Relaxed surfaces of IrZnMg3Co6P6 (R-3m)

Miller indices refer to the conventional cell with roughly a = 10.5 Å, c = 6.4 Å. A slab's termination, or an adsorbate's site, needn't be the most stable one. Unless it was free, the lattice is the bulk crystal's, which may come from another functional.

A (0001) slab (48 Co, 8 Ir, 24 Mg, 48 P and 8 Zn atoms), relaxed in RPBE with the first 66 atoms held:
136
Lattice="10.662 0 0 0 18.4672 0 0 0 23.1525" pbc="T T F"
P 3.585 2.07 10.14
P 7.077 2.07 10.14
P 5.331 5.094 10.14
P 1.746 11.303 10.14
P 8.916 11.303 10.14
P 0 14.328 10.14
Zn 0 0 10.472
Co 2.638 0 10.472
Mg 5.331 0 10.472
Co 8.024 0 10.472
Co 1.319 2.285 10.472
Co 9.343 2.285 10.472
Mg 2.666 4.617 10.472
Mg 7.997 4.617 10.472
Co 4.012 6.949 10.472
Co 6.65 6.949 10.472
Mg 0 9.234 10.472
Co 2.693 9.234 10.472
Zn 5.331 9.234 10.472
Co 7.969 9.234 10.472
Co 4.012 11.518 10.472
Co 6.65 11.518 10.472
Mg 2.666 13.85 10.472
Mg 7.997 13.85 10.472
Co 1.319 16.182 10.472
Co 9.343 16.182 10.472
P 0 4.139 10.804
P 1.746 7.164 10.804
P 8.916 7.164 10.804
P 5.331 13.373 10.804
P 3.585 16.397 10.804
P 7.077 16.397 10.804
Ir 5.331 3.078 11.576
Ir 0 12.311 11.576
P 0 2.016 12.348
P 3.585 8.225 12.348
P 7.077 8.225 12.348
P 5.331 11.25 12.348
P 1.746 17.459 12.348
P 8.916 17.459 12.348
Mg 2.666 1.539 12.68
Mg 7.997 1.539 12.68
Co 1.319 3.871 12.68
Co 9.343 3.871 12.68
Zn 0 6.156 12.68
Co 2.638 6.156 12.68
Mg 5.331 6.156 12.68
Co 8.024 6.156 12.68
Co 1.319 8.441 12.68
Co 9.343 8.441 12.68
Mg 2.666 10.773 12.68
Mg 7.997 10.773 12.68
Co 4.012 13.105 12.68
Co 6.65 13.105 12.68
Mg 0 15.389 12.68
Co 2.693 15.389 12.68
Zn 5.331 15.389 12.68
Co 7.969 15.389 12.68
Co 4.012 17.674 12.68
Co 6.65 17.674 12.68
P 5.331 1.062 13.013
P 3.585 4.086 13.013
P 7.077 4.086 13.013
P 0 10.295 13.013
P 1.746 13.32 13.013
P 8.916 13.32 13.013
Ir 0 -0.001 7.576
Zn 5.331 3.073 7.886
P 0 8.317 7.948
Zn 0 12.315 7.891
P 1.883 5.086 7.952
P 8.779 5.086 7.952
P 3.463 14.292 7.951
P 7.199 14.292 7.951
P 5.331 17.56 7.956
Mg 0 3.188 8.207
Mg 2.609 7.666 8.217
Mg 8.053 7.666 8.217
Mg 5.331 12.361 8.214
Mg 2.75 16.875 8.204
Mg 7.912 16.875 8.204
Co 4.007 0.81 8.36
Co 6.655 0.81 8.36
Co 2.709 3.064 8.358
Co 7.953 3.064 8.358
Co 4.028 5.321 8.378
Co 6.635 5.321 8.378
Co 1.294 10.061 8.378
Co 9.368 10.061 8.378
Co 2.599 12.317 8.379
Co 8.063 12.317 8.379
Co 1.302 14.593 8.36
Co 9.36 14.593 8.36
P 1.791 1.035 8.517
P 8.871 1.035 8.517
P 5.331 7.152 8.482
P 3.533 10.27 8.485
P 7.129 10.27 8.485
P 0 16.4 8.518
Ir 5.331 15.393 9.34
Ir 0 6.152 9.354
Ir 5.331 9.238 13.798
Ir 0 18.463 13.812
P 3.54 14.354 14.636
P 7.122 14.354 14.636
P 5.331 17.457 14.635
P 1.798 5.12 14.668
P 8.864 5.12 14.668
P 0 8.237 14.671
Co 4.029 0.797 14.793
Co 6.633 0.797 14.793
Co 2.732 3.072 14.774
Co 7.93 3.072 14.774
Co 4.037 5.328 14.774
Co 6.625 5.328 14.774
Co 1.304 10.069 14.775
Co 9.359 10.069 14.775
Co 2.622 12.325 14.795
Co 8.04 12.325 14.795
Co 1.324 14.58 14.793
Co 9.338 14.58 14.793
Mg 0 3.029 14.938
Mg 2.722 7.723 14.936
Mg 7.94 7.723 14.936
Mg 5.331 12.202 14.945
Mg 2.581 16.982 14.949
Mg 8.081 16.982 14.949
P 1.868 1.097 15.201
P 8.794 1.097 15.201
P 5.331 7.073 15.204
P 3.448 10.303 15.2
P 7.214 10.303 15.2
P 0 16.296 15.197
Zn 5.331 3.075 15.262
Zn 0 12.316 15.266
Ir 5.331 15.39 15.576

A (0001) slab (48 Co, 8 Ir, 24 Mg, 48 P and 8 Zn atoms), relaxed in RPBE with the first 75 atoms held:
136
Lattice="10.662 0 0 0 18.4672 0 0 0 23.1525" pbc="T T F"
Ir 0 -0.001 6.326
Zn 5.331 3.073 6.636
Zn 0 12.315 6.641
P 1.883 5.086 6.702
P 8.779 5.086 6.702
P 0 8.317 6.698
P 3.463 14.292 6.701
P 7.199 14.292 6.701
P 5.331 17.56 6.706
Mg 0 3.188 6.957
Mg 2.609 7.666 6.967
Mg 8.053 7.666 6.967
Mg 5.331 12.361 6.964
Mg 2.75 16.875 6.954
Mg 7.912 16.875 6.954
Co 4.007 0.81 7.11
Co 6.655 0.81 7.11
Co 2.709 3.064 7.108
Co 7.953 3.064 7.108
Co 4.028 5.321 7.128
Co 6.635 5.321 7.128
Co 1.294 10.061 7.128
Co 9.368 10.061 7.128
Co 2.599 12.317 7.129
Co 8.063 12.317 7.129
Co 1.302 14.593 7.11
Co 9.36 14.593 7.11
P 5.331 7.152 7.232
P 3.533 10.27 7.235
P 7.129 10.27 7.235
P 1.791 1.035 7.267
P 8.871 1.035 7.267
P 0 16.4 7.268
Ir 0 6.152 8.104
Ir 5.331 15.393 8.09
P 3.585 2.07 8.89
P 7.077 2.07 8.89
P 5.331 5.094 8.89
P 1.746 11.303 8.89
P 8.916 11.303 8.89
P 0 14.328 8.89
Zn 0 0 9.222
Co 2.638 0 9.222
Mg 5.331 0 9.222
Co 8.024 0 9.222
Co 1.319 2.285 9.222
Co 9.343 2.285 9.222
Mg 2.666 4.617 9.222
Mg 7.997 4.617 9.222
Co 4.012 6.949 9.222
Co 6.65 6.949 9.222
Mg 0 9.234 9.222
Co 2.693 9.234 9.222
Zn 5.331 9.234 9.222
Co 7.969 9.234 9.222
Co 4.012 11.518 9.222
Co 6.65 11.518 9.222
Mg 2.666 13.85 9.222
Mg 7.997 13.85 9.222
Co 1.319 16.182 9.222
Co 9.343 16.182 9.222
P 0 4.139 9.554
P 1.746 7.164 9.554
P 8.916 7.164 9.554
P 5.331 13.373 9.554
P 3.585 16.397 9.554
P 7.077 16.397 9.554
Ir 5.331 3.078 10.326
Ir 0 12.311 10.326
P 0 2.016 11.098
P 3.585 8.225 11.098
P 7.077 8.225 11.098
P 5.331 11.25 11.098
P 1.746 17.459 11.098
P 8.916 17.459 11.098
Mg 2.633 1.52 11.404
Mg 8.029 1.52 11.404
Co 1.321 3.888 11.428
Co 9.341 3.888 11.428
Co 2.626 6.147 11.423
Co 8.036 6.147 11.423
Mg 5.331 6.197 11.399
Co 1.307 8.436 11.422
Co 9.356 8.436 11.422
Mg 2.701 10.752 11.402
Mg 7.961 10.752 11.402
Co 4.009 13.125 11.427
Co 6.653 13.125 11.427
Mg 0 15.424 11.406
Co 2.711 15.376 11.432
Co 7.951 15.376 11.432
Co 4.034 17.663 11.432
Co 6.628 17.663 11.432
Zn 5.331 15.385 11.559
P 5.331 1.081 11.745
P 3.589 4.087 11.74
P 7.073 4.087 11.74
P 0 10.296 11.738
P 1.733 13.308 11.742
P 8.929 13.308 11.742
Zn 0 6.161 11.786
Ir 5.331 9.238 12.547
Ir 0 18.463 12.559
P 1.815 5.109 13.445
P 8.847 5.109 13.445
P 0 8.258 13.445
P 3.529 14.348 13.405
P 7.133 14.348 13.405
P 5.331 17.467 13.406
Co 4.03 0.807 13.523
Co 6.632 0.807 13.523
Co 2.736 3.067 13.506
Co 7.926 3.067 13.506
Co 4.043 5.329 13.505
Co 6.619 5.329 13.505
Co 1.306 10.074 13.506
Co 9.356 10.074 13.506
Co 2.614 12.319 13.523
Co 8.048 12.319 13.523
Co 1.315 14.573 13.522
Co 9.347 14.573 13.522
Mg 0 3.02 13.682
Mg 2.725 7.726 13.679
Mg 7.937 7.726 13.679
Mg 5.331 12.211 13.693
Mg 2.585 16.977 13.697
Mg 8.077 16.977 13.697
P 1.871 1.094 13.944
P 8.791 1.094 13.944
P 5.331 7.072 13.945
P 3.449 10.306 13.942
P 7.213 10.306 13.942
P 0 16.294 13.939
Zn 5.331 3.079 13.994
Zn 0 12.312 14
Ir 5.331 15.388 14.334

A (0001) slab with O added as an adsorbate (48 Co, 8 Ir, 24 Mg, 1 O, 48 P and 8 Zn atoms), relaxed in RPBE with the first 75 atoms held:
137
Lattice="10.662 0 0 0 18.4672 0 0 0 23.1525" pbc="T T F"
Ir 0 -0.001 6.326
Zn 5.331 3.073 6.636
Zn 0 12.315 6.641
P 1.883 5.086 6.702
P 8.779 5.086 6.702
P 0 8.317 6.698
P 3.463 14.292 6.701
P 7.199 14.292 6.701
P 5.331 17.56 6.706
Mg 0 3.188 6.957
Mg 2.609 7.666 6.967
Mg 8.053 7.666 6.967
Mg 5.331 12.361 6.964
Mg 2.75 16.875 6.954
Mg 7.912 16.875 6.954
Co 4.007 0.81 7.11
Co 6.655 0.81 7.11
Co 2.709 3.064 7.108
Co 7.953 3.064 7.108
Co 4.028 5.321 7.128
Co 6.635 5.321 7.128
Co 1.294 10.061 7.128
Co 9.368 10.061 7.128
Co 2.599 12.317 7.129
Co 8.063 12.317 7.129
Co 1.302 14.593 7.11
Co 9.36 14.593 7.11
P 5.331 7.152 7.232
P 3.533 10.27 7.235
P 7.129 10.27 7.235
P 1.791 1.035 7.267
P 8.871 1.035 7.267
P 0 16.4 7.268
Ir 0 6.152 8.104
Ir 5.331 15.393 8.09
P 3.585 2.07 8.89
P 7.077 2.07 8.89
P 5.331 5.094 8.89
P 1.746 11.303 8.89
P 8.916 11.303 8.89
P 0 14.328 8.89
Zn 0 0 9.222
Co 2.638 0 9.222
Mg 5.331 0 9.222
Co 8.024 0 9.222
Co 1.319 2.285 9.222
Co 9.343 2.285 9.222
Mg 2.666 4.617 9.222
Mg 7.997 4.617 9.222
Co 4.012 6.949 9.222
Co 6.65 6.949 9.222
Mg 0 9.234 9.222
Co 2.693 9.234 9.222
Zn 5.331 9.234 9.222
Co 7.969 9.234 9.222
Co 4.012 11.518 9.222
Co 6.65 11.518 9.222
Mg 2.666 13.85 9.222
Mg 7.997 13.85 9.222
Co 1.319 16.182 9.222
Co 9.343 16.182 9.222
P 0 4.139 9.554
P 1.746 7.164 9.554
P 8.916 7.164 9.554
P 5.331 13.373 9.554
P 3.585 16.397 9.554
P 7.077 16.397 9.554
Ir 5.331 3.078 10.326
Ir 0 12.311 10.326
P 0 2.016 11.098
P 3.585 8.225 11.098
P 7.077 8.225 11.098
P 5.331 11.25 11.098
P 1.746 17.459 11.098
P 8.916 17.459 11.098
Mg 2.633 1.496 11.384
Mg 8.033 1.522 11.402
Co 9.353 3.896 11.439
Co 8.009 6.147 11.405
Mg 5.319 6.212 11.397
Co 1.304 8.434 11.421
Co 9.351 8.443 11.417
Mg 2.701 10.752 11.403
Mg 7.964 10.755 11.399
Co 4.009 13.124 11.427
Co 6.654 13.122 11.427
Mg 0.001 15.428 11.408
Co 2.712 15.375 11.432
Co 7.953 15.375 11.432
Co 4.04 17.651 11.428
Co 6.634 17.656 11.434
Co 1.326 3.88 11.465
Co 2.589 6.154 11.471
Zn 5.334 15.377 11.557
P 5.339 1.071 11.75
P 3.621 4.076 11.711
P 7.07 4.089 11.729
Zn 10.64 6.163 11.688
P 0 10.294 11.733
P 1.732 13.308 11.74
P 8.931 13.308 11.742
Ir 0.006 18.462 12.549
Ir 5.325 9.239 12.551
Co 2.85 2.993 13.441
P 1.897 4.937 13.436
P 8.78 5.137 13.397
P 0.005 8.247 13.429
P 3.531 14.348 13.405
P 7.141 14.349 13.404
P 5.359 17.445 13.399
Co 4.049 0.764 13.527
Co 6.65 0.801 13.529
Co 7.917 3.074 13.498
Co 4.027 5.343 13.516
Co 6.577 5.326 13.49
Co 1.3 10.078 13.503
Co 9.356 10.067 13.503
Co 2.612 12.323 13.523
Co 8.048 12.318 13.523
Co 1.316 14.571 13.521
Co 9.352 14.571 13.522
Mg 7.947 7.723 13.68
Mg 2.747 7.761 13.679
Mg 5.332 12.212 13.692
Mg 2.591 16.967 13.7
Mg 8.1 16.986 13.698
P 1.871 1.083 13.918
P 8.82 1.121 13.93
Mg 10.656 3.158 13.896
P 5.335 7.08 13.948
P 3.445 10.317 13.949
P 7.215 10.306 13.937
P 0.006 16.293 13.943
Zn 5.366 3.061 14.003
Zn 10.661 12.312 13.999
Ir 5.338 15.374 14.342
O 0.832 4.962 14.597

A (0001) slab with O added as an adsorbate (48 Co, 8 Ir, 24 Mg, 1 O, 48 P and 8 Zn atoms), relaxed in RPBE with the first 75 atoms held:
137
Lattice="10.662 0 0 0 18.4672 0 0 0 23.1525" pbc="T T F"
Ir 0 -0.001 6.326
Zn 5.331 3.073 6.636
Zn 0 12.315 6.641
P 1.883 5.086 6.702
P 8.779 5.086 6.702
P 0 8.317 6.698
P 3.463 14.292 6.701
P 7.199 14.292 6.701
P 5.331 17.56 6.706
Mg 0 3.188 6.957
Mg 2.609 7.666 6.967
Mg 8.053 7.666 6.967
Mg 5.331 12.361 6.964
Mg 2.75 16.875 6.954
Mg 7.912 16.875 6.954
Co 4.007 0.81 7.11
Co 6.655 0.81 7.11
Co 2.709 3.064 7.108
Co 7.953 3.064 7.108
Co 4.028 5.321 7.128
Co 6.635 5.321 7.128
Co 1.294 10.061 7.128
Co 9.368 10.061 7.128
Co 2.599 12.317 7.129
Co 8.063 12.317 7.129
Co 1.302 14.593 7.11
Co 9.36 14.593 7.11
P 5.331 7.152 7.232
P 3.533 10.27 7.235
P 7.129 10.27 7.235
P 1.791 1.035 7.267
P 8.871 1.035 7.267
P 0 16.4 7.268
Ir 0 6.152 8.104
Ir 5.331 15.393 8.09
P 3.585 2.07 8.89
P 7.077 2.07 8.89
P 5.331 5.094 8.89
P 1.746 11.303 8.89
P 8.916 11.303 8.89
P 0 14.328 8.89
Zn 0 0 9.222
Co 2.638 0 9.222
Mg 5.331 0 9.222
Co 8.024 0 9.222
Co 1.319 2.285 9.222
Co 9.343 2.285 9.222
Mg 2.666 4.617 9.222
Mg 7.997 4.617 9.222
Co 4.012 6.949 9.222
Co 6.65 6.949 9.222
Mg 0 9.234 9.222
Co 2.693 9.234 9.222
Zn 5.331 9.234 9.222
Co 7.969 9.234 9.222
Co 4.012 11.518 9.222
Co 6.65 11.518 9.222
Mg 2.666 13.85 9.222
Mg 7.997 13.85 9.222
Co 1.319 16.182 9.222
Co 9.343 16.182 9.222
P 0 4.139 9.554
P 1.746 7.164 9.554
P 8.916 7.164 9.554
P 5.331 13.373 9.554
P 3.585 16.397 9.554
P 7.077 16.397 9.554
Ir 5.331 3.078 10.326
Ir 0 12.311 10.326
P 0 2.016 11.098
P 3.585 8.225 11.098
P 7.077 8.225 11.098
P 5.331 11.25 11.098
P 1.746 17.459 11.098
P 8.916 17.459 11.098
Mg 2.633 1.514 11.403
Mg 8.032 1.518 11.405
Co 1.324 3.883 11.429
Co 9.343 3.886 11.428
Co 2.631 6.142 11.427
Co 8.038 6.145 11.421
Mg 5.333 6.19 11.393
Co 1.312 8.426 11.418
Co 9.36 8.435 11.425
Mg 2.677 10.763 11.37
Mg 7.969 10.753 11.406
Co 4.019 13.123 11.424
Co 6.663 13.125 11.422
Mg 0.006 15.42 11.404
Co 2.716 15.375 11.431
Co 7.956 15.377 11.433
Co 4.035 17.663 11.431
Co 6.63 17.662 11.431
Zn 5.335 15.383 11.558
P 5.333 1.08 11.744
P 3.592 4.079 11.735
P 7.077 4.085 11.74
Zn 0.003 6.153 11.748
P 0.017 10.311 11.742
P 1.744 13.302 11.741
P 8.934 13.309 11.739
Ir 5.302 9.252 12.559
Ir 0.003 18.458 12.559
P 1.818 5.078 13.446
P 8.856 5.111 13.44
P 10.653 8.263 13.401
P 3.539 14.342 13.401
P 7.157 14.363 13.407
P 5.339 17.466 13.404
Co 4.034 0.802 13.521
Co 6.636 0.808 13.521
Co 2.746 3.051 13.503
Co 7.932 3.067 13.505
Co 4.058 5.301 13.501
Co 6.626 5.33 13.501
Co 1.298 10.118 13.496
Co 9.348 10.07 13.511
Co 2.629 12.302 13.533
Co 8.065 12.326 13.53
Co 1.33 14.567 13.523
Co 9.365 14.575 13.523
Mg 0.004 3.008 13.684
Mg 7.923 7.73 13.677
Mg 5.373 12.313 13.725
Mg 2.603 16.97 13.7
Mg 8.087 16.981 13.697
Mg 2.644 7.599 13.799
P 1.876 1.081 13.944
P 8.794 1.093 13.948
P 5.323 7.059 13.931
P 3.562 10.331 13.882
P 0.018 16.293 13.938
Zn 5.342 3.07 13.993
P 7.214 10.327 13.959
Zn 0.007 12.328 14.024
Ir 5.343 15.386 14.331
O 2.752 9.308 14.87

A (0001) slab with O added as an adsorbate (48 Co, 8 Ir, 24 Mg, 1 O, 48 P and 8 Zn atoms), relaxed in RPBE with the first 75 atoms held:
137
Lattice="10.662 0 0 0 18.4672 0 0 0 23.1525" pbc="T T F"
Ir 0 -0.001 6.326
Zn 5.331 3.073 6.636
Zn 0 12.315 6.641
P 1.883 5.086 6.702
P 8.779 5.086 6.702
P 0 8.317 6.698
P 3.463 14.292 6.701
P 7.199 14.292 6.701
P 5.331 17.56 6.706
Mg 0 3.188 6.957
Mg 2.609 7.666 6.967
Mg 8.053 7.666 6.967
Mg 5.331 12.361 6.964
Mg 2.75 16.875 6.954
Mg 7.912 16.875 6.954
Co 4.007 0.81 7.11
Co 6.655 0.81 7.11
Co 2.709 3.064 7.108
Co 7.953 3.064 7.108
Co 4.028 5.321 7.128
Co 6.635 5.321 7.128
Co 1.294 10.061 7.128
Co 9.368 10.061 7.128
Co 2.599 12.317 7.129
Co 8.063 12.317 7.129
Co 1.302 14.593 7.11
Co 9.36 14.593 7.11
P 5.331 7.152 7.232
P 3.533 10.27 7.235
P 7.129 10.27 7.235
P 1.791 1.035 7.267
P 8.871 1.035 7.267
P 0 16.4 7.268
Ir 0 6.152 8.104
Ir 5.331 15.393 8.09
P 3.585 2.07 8.89
P 7.077 2.07 8.89
P 5.331 5.094 8.89
P 1.746 11.303 8.89
P 8.916 11.303 8.89
P 0 14.328 8.89
Zn 0 0 9.222
Co 2.638 0 9.222
Mg 5.331 0 9.222
Co 8.024 0 9.222
Co 1.319 2.285 9.222
Co 9.343 2.285 9.222
Mg 2.666 4.617 9.222
Mg 7.997 4.617 9.222
Co 4.012 6.949 9.222
Co 6.65 6.949 9.222
Mg 0 9.234 9.222
Co 2.693 9.234 9.222
Zn 5.331 9.234 9.222
Co 7.969 9.234 9.222
Co 4.012 11.518 9.222
Co 6.65 11.518 9.222
Mg 2.666 13.85 9.222
Mg 7.997 13.85 9.222
Co 1.319 16.182 9.222
Co 9.343 16.182 9.222
P 0 4.139 9.554
P 1.746 7.164 9.554
P 8.916 7.164 9.554
P 5.331 13.373 9.554
P 3.585 16.397 9.554
P 7.077 16.397 9.554
Ir 5.331 3.078 10.326
Ir 0 12.311 10.326
P 0 2.016 11.098
P 3.585 8.225 11.098
P 7.077 8.225 11.098
P 5.331 11.25 11.098
P 1.746 17.459 11.098
P 8.916 17.459 11.098
Mg 2.636 1.516 11.4
Mg 8.026 1.516 11.4
Co 1.33 3.873 11.42
Co 9.332 3.873 11.42
Co 2.619 6.15 11.429
Mg 5.331 6.201 11.4
Co 8.043 6.15 11.429
Mg 2.717 10.754 11.393
Mg 7.945 10.754 11.393
Co 4.013 13.128 11.425
Co 6.649 13.128 11.425
Mg 0 15.423 11.405
Co 2.714 15.378 11.431
Co 7.948 15.378 11.431
Co 4.034 17.662 11.431
Co 6.628 17.662 11.431
Co 1.303 8.427 11.461
Co 9.359 8.427 11.461
Zn 5.331 15.387 11.557
P 5.331 1.08 11.745
P 3.591 4.089 11.736
P 7.071 4.089 11.736
Zn 0 6.139 11.67
P 0 10.336 11.702
P 1.738 13.312 11.744
P 8.924 13.312 11.744
Ir 5.331 9.239 12.54
Ir 0 18.461 12.558
P 1.821 5.072 13.421
P 8.841 5.072 13.421
P 0 8.408 13.396
P 3.531 14.361 13.405
P 7.131 14.361 13.405
P 5.331 17.464 13.402
Co 4.031 0.8 13.523
Co 6.631 0.8 13.523
Co 2.75 3.05 13.496
Co 7.912 3.05 13.496
Co 4.045 5.325 13.505
Co 6.617 5.325 13.505
Co 1.315 10.131 13.469
Co 9.347 10.131 13.469
Co 2.627 12.334 13.526
Co 8.035 12.334 13.526
Co 1.316 14.58 13.523
Co 9.346 14.58 13.523
Mg 0 3.022 13.684
Mg 2.676 7.695 13.747
Mg 7.986 7.695 13.747
Mg 5.331 12.226 13.699
Mg 2.586 16.979 13.698
Mg 8.076 16.979 13.698
P 1.87 1.089 13.942
P 8.792 1.089 13.942
P 5.331 7.078 13.933
P 3.456 10.31 13.932
P 7.206 10.31 13.932
P 0 16.299 13.935
Zn 5.331 3.075 13.993
Zn 0 12.349 14.002
Ir 5.331 15.396 14.342
O 0 7.377 14.558

A (0001) slab with CO added as an adsorbate (1 C, 48 Co, 8 Ir, 24 Mg, 1 O, 48 P and 8 Zn atoms), relaxed in RPBE with the first 75 atoms held:
138
Lattice="10.662 0 0 0 18.4672 0 0 0 23.1525" pbc="T T F"
Ir 0 -0.001 6.326
Zn 5.331 3.073 6.636
Zn 0 12.315 6.641
P 1.883 5.086 6.702
P 8.779 5.086 6.702
P 0 8.317 6.698
P 3.463 14.292 6.701
P 7.199 14.292 6.701
P 5.331 17.56 6.706
Mg 0 3.188 6.957
Mg 2.609 7.666 6.967
Mg 8.053 7.666 6.967
Mg 5.331 12.361 6.964
Mg 2.75 16.875 6.954
Mg 7.912 16.875 6.954
Co 4.007 0.81 7.11
Co 6.655 0.81 7.11
Co 2.709 3.064 7.108
Co 7.953 3.064 7.108
Co 4.028 5.321 7.128
Co 6.635 5.321 7.128
Co 1.294 10.061 7.128
Co 9.368 10.061 7.128
Co 2.599 12.317 7.129
Co 8.063 12.317 7.129
Co 1.302 14.593 7.11
Co 9.36 14.593 7.11
P 5.331 7.152 7.232
P 3.533 10.27 7.235
P 7.129 10.27 7.235
P 1.791 1.035 7.267
P 8.871 1.035 7.267
P 0 16.4 7.268
Ir 0 6.152 8.104
Ir 5.331 15.393 8.09
P 3.585 2.07 8.89
P 7.077 2.07 8.89
P 5.331 5.094 8.89
P 1.746 11.303 8.89
P 8.916 11.303 8.89
P 0 14.328 8.89
Zn 0 0 9.222
Co 2.638 0 9.222
Mg 5.331 0 9.222
Co 8.024 0 9.222
Co 1.319 2.285 9.222
Co 9.343 2.285 9.222
Mg 2.666 4.617 9.222
Mg 7.997 4.617 9.222
Co 4.012 6.949 9.222
Co 6.65 6.949 9.222
Mg 0 9.234 9.222
Co 2.693 9.234 9.222
Zn 5.331 9.234 9.222
Co 7.969 9.234 9.222
Co 4.012 11.518 9.222
Co 6.65 11.518 9.222
Mg 2.666 13.85 9.222
Mg 7.997 13.85 9.222
Co 1.319 16.182 9.222
Co 9.343 16.182 9.222
P 0 4.139 9.554
P 1.746 7.164 9.554
P 8.916 7.164 9.554
P 5.331 13.373 9.554
P 3.585 16.397 9.554
P 7.077 16.397 9.554
Ir 5.331 3.078 10.326
Ir 0 12.311 10.326
P 0 2.016 11.098
P 3.585 8.225 11.098
P 7.077 8.225 11.098
P 5.331 11.25 11.098
P 1.746 17.459 11.098
P 8.916 17.459 11.098
Mg 2.632 1.517 11.404
Mg 8.031 1.517 11.404
Co 1.32 3.888 11.43
Co 9.342 3.888 11.43
Co 2.626 6.146 11.424
Co 8.036 6.146 11.424
Mg 5.331 6.196 11.4
Co 1.305 8.436 11.423
Co 9.356 8.436 11.423
Mg 2.701 10.754 11.399
Mg 7.961 10.755 11.399
Co 4.014 13.122 11.421
Co 6.648 13.123 11.42
Mg 0 15.431 11.404
Co 2.71 15.383 11.425
Co 7.953 15.383 11.423
Co 4.028 17.66 11.422
Co 6.635 17.661 11.42
P 5.332 1.067 11.735
P 3.59 4.083 11.744
P 7.073 4.083 11.743
P 0 10.301 11.742
P 1.738 13.315 11.735
P 8.924 13.317 11.734
Zn 5.332 15.388 11.655
Zn 0 6.16 11.789
Ir 5.331 9.24 12.54
Ir 0 18.462 12.544
P 1.813 5.101 13.445
P 8.849 5.101 13.444
P -0.001 8.263 13.444
P 3.538 14.362 13.41
P 7.117 14.366 13.413
P 5.332 17.426 13.417
Co 4.04 0.796 13.509
Co 6.623 0.796 13.511
Co 2.742 3.058 13.506
Co 7.921 3.059 13.506
Co 4.042 5.327 13.506
Co 6.62 5.327 13.506
Co 1.308 10.082 13.507
Co 9.354 10.083 13.507
Co 2.611 12.328 13.51
Co 8.05 12.331 13.509
Co 1.31 14.569 13.511
Co 9.349 14.57 13.512
Mg 0.001 2.992 13.684
Mg 2.73 7.735 13.68
Mg 7.931 7.737 13.68
Mg 8.037 16.948 13.749
Mg 5.331 12.284 13.755
Mg 2.63 16.945 13.757
P 1.881 1.072 13.937
P 8.782 1.074 13.938
P 5.331 7.071 13.943
P 3.461 10.326 13.933
P 7.201 10.328 13.933
P 0.001 16.301 13.929
Zn 5.331 3.069 13.992
Zn -0.001 12.318 13.999
Ir 5.322 15.368 14.558
C 5.261 15.179 16.458
O 5.226 15.075 17.621

A (0001) slab with CO added as an adsorbate (1 C, 48 Co, 8 Ir, 24 Mg, 1 O, 48 P and 8 Zn atoms), relaxed in RPBE with the first 75 atoms held:
138
Lattice="10.662 0 0 0 18.4672 0 0 0 23.1525" pbc="T T F"
Ir 0 -0.001 6.326
Zn 5.331 3.073 6.636
Zn 0 12.315 6.641
P 1.883 5.086 6.702
P 8.779 5.086 6.702
P 0 8.317 6.698
P 3.463 14.292 6.701
P 7.199 14.292 6.701
P 5.331 17.56 6.706
Mg 0 3.188 6.957
Mg 2.609 7.666 6.967
Mg 8.053 7.666 6.967
Mg 5.331 12.361 6.964
Mg 2.75 16.875 6.954
Mg 7.912 16.875 6.954
Co 4.007 0.81 7.11
Co 6.655 0.81 7.11
Co 2.709 3.064 7.108
Co 7.953 3.064 7.108
Co 4.028 5.321 7.128
Co 6.635 5.321 7.128
Co 1.294 10.061 7.128
Co 9.368 10.061 7.128
Co 2.599 12.317 7.129
Co 8.063 12.317 7.129
Co 1.302 14.593 7.11
Co 9.36 14.593 7.11
P 5.331 7.152 7.232
P 3.533 10.27 7.235
P 7.129 10.27 7.235
P 1.791 1.035 7.267
P 8.871 1.035 7.267
P 0 16.4 7.268
Ir 0 6.152 8.104
Ir 5.331 15.393 8.09
P 3.585 2.07 8.89
P 7.077 2.07 8.89
P 5.331 5.094 8.89
P 1.746 11.303 8.89
P 8.916 11.303 8.89
P 0 14.328 8.89
Zn 0 0 9.222
Co 2.638 0 9.222
Mg 5.331 0 9.222
Co 8.024 0 9.222
Co 1.319 2.285 9.222
Co 9.343 2.285 9.222
Mg 2.666 4.617 9.222
Mg 7.997 4.617 9.222
Co 4.012 6.949 9.222
Co 6.65 6.949 9.222
Mg 0 9.234 9.222
Co 2.693 9.234 9.222
Zn 5.331 9.234 9.222
Co 7.969 9.234 9.222
Co 4.012 11.518 9.222
Co 6.65 11.518 9.222
Mg 2.666 13.85 9.222
Mg 7.997 13.85 9.222
Co 1.319 16.182 9.222
Co 9.343 16.182 9.222
P 0 4.139 9.554
P 1.746 7.164 9.554
P 8.916 7.164 9.554
P 5.331 13.373 9.554
P 3.585 16.397 9.554
P 7.077 16.397 9.554
Ir 5.331 3.078 10.326
Ir 0 12.311 10.326
P 0 2.016 11.098
P 3.585 8.225 11.098
P 7.077 8.225 11.098
P 5.331 11.25 11.098
P 1.746 17.459 11.098
P 8.916 17.459 11.098
Mg 2.636 1.521 11.398
Mg 8.038 1.53 11.44
Co 1.313 3.889 11.424
Co 2.627 6.148 11.422
Co 8.035 6.149 11.418
Mg 5.338 6.177 11.39
Co 1.307 8.44 11.421
Co 9.358 8.439 11.42
Mg 2.705 10.752 11.401
Mg 7.96 10.752 11.401
Co 4.01 13.124 11.426
Co 6.653 13.123 11.426
Mg 0.001 15.425 11.404
Co 2.713 15.376 11.431
Co 7.954 15.372 11.429
Co 4.037 17.664 11.428
Co 6.634 17.658 11.425
Co 9.321 3.869 11.452
Zn 5.331 15.386 11.557
P 5.333 1.083 11.744
P 3.58 4.088 11.737
Zn 0.02 6.169 11.732
P 0.001 10.3 11.736
P 1.735 13.307 11.741
P 8.93 13.308 11.74
P 7.089 4.077 11.767
Ir 10.654 -0.002 12.544
Ir 5.334 9.238 12.546
P 8.92 5.203 13.379
P 0.01 8.268 13.444
P 3.53 14.347 13.406
P 7.132 14.345 13.399
P 5.332 17.474 13.403
Co 4.024 0.807 13.516
Co 6.645 0.787 13.496
Co 2.73 3.067 13.501
P 1.827 5.111 13.452
Co 4.051 5.335 13.498
Co 6.652 5.344 13.516
Co 1.309 10.083 13.501
Co 9.359 10.081 13.503
Co 2.615 12.32 13.521
Co 8.049 12.321 13.522
Co 1.316 14.572 13.519
Co 9.349 14.569 13.521
Mg 0.002 3.006 13.693
Mg 2.723 7.728 13.678
Mg 7.946 7.749 13.683
Mg 5.33 12.215 13.696
Mg 8.056 16.944 13.723
Mg 2.587 16.977 13.695
Co 7.978 3.156 13.756
P 1.864 1.09 13.927
P 5.343 7.071 13.918
P 3.452 10.306 13.944
P 7.214 10.312 13.944
P 0 16.293 13.932
P 8.784 1.005 13.95
Zn 5.303 3.065 13.958
Zn 0.003 12.315 14.001
Ir 5.335 15.393 14.327
C 7.75 3.372 15.491
O 7.639 3.517 16.642
